Relaxed crystal structures

Ca3Ag4 (R-3), relaxed in r2SCAN:
{"group": "R-3", "cell": {"a": 14.088, "c": 5.949}, "sites": [["Ca", "18f", 0.0462, 0.2102, 0.2367], ["Ag", "3a", 0, 0, 0], ["Ag", "3b", 0, 0, 0.5], ["Ag", "18f", 0.0571, 0.2811, 0.7276]]}

Ca3Ag4 (R-3), relaxed in PBEsol:
{"group": "R-3", "cell": {"a": 13.908, "c": 5.885}, "sites": [["Ca", "18f", 0.0467, 0.211, 0.2358], ["Ag", "3a", 0, 0, 0], ["Ag", "3b", 0, 0, 0.5], ["Ag", "18f", 0.0568, 0.2802, 0.7274]]}

Ti4In3 (P63/m), relaxed in r2SCAN:
{"group": "P6_3/m", "cell": {"a": 8.029, "c": 4.823}, "sites": [["Ti", "2c", "1/3", "2/3", 0.25], ["Ti", "6h", 0.0243, 0.2209, 0.25], ["In", "6h", 0.4584, 0.3745, 0.25]]}

Ti4In3 (I4/mmm), relaxed in r2SCAN:
{"group": "I4/mmm", "cell": {"a": 2.956, "c": 30.658}, "sites": [["In", "2a", 0, 0, 0], ["In", "4e", 0, 0, 0.1425], ["Ti", "4e", 0, 0, 0.2841], ["Ti", "4e", 0, 0, 0.4287]]}

Hf3Ga2 (P4/mbm), relaxed in PBEsol:
{"group": "P4/mbm", "cell": {"a": 7.179, "c": 3.625}, "sites": [["Hf", "2a", 0, 0, 0], ["Hf", "4h", 0.1765, 0.6765, 0.5], ["Ga", "4g", 0.3765, 0.8765, 0]]}
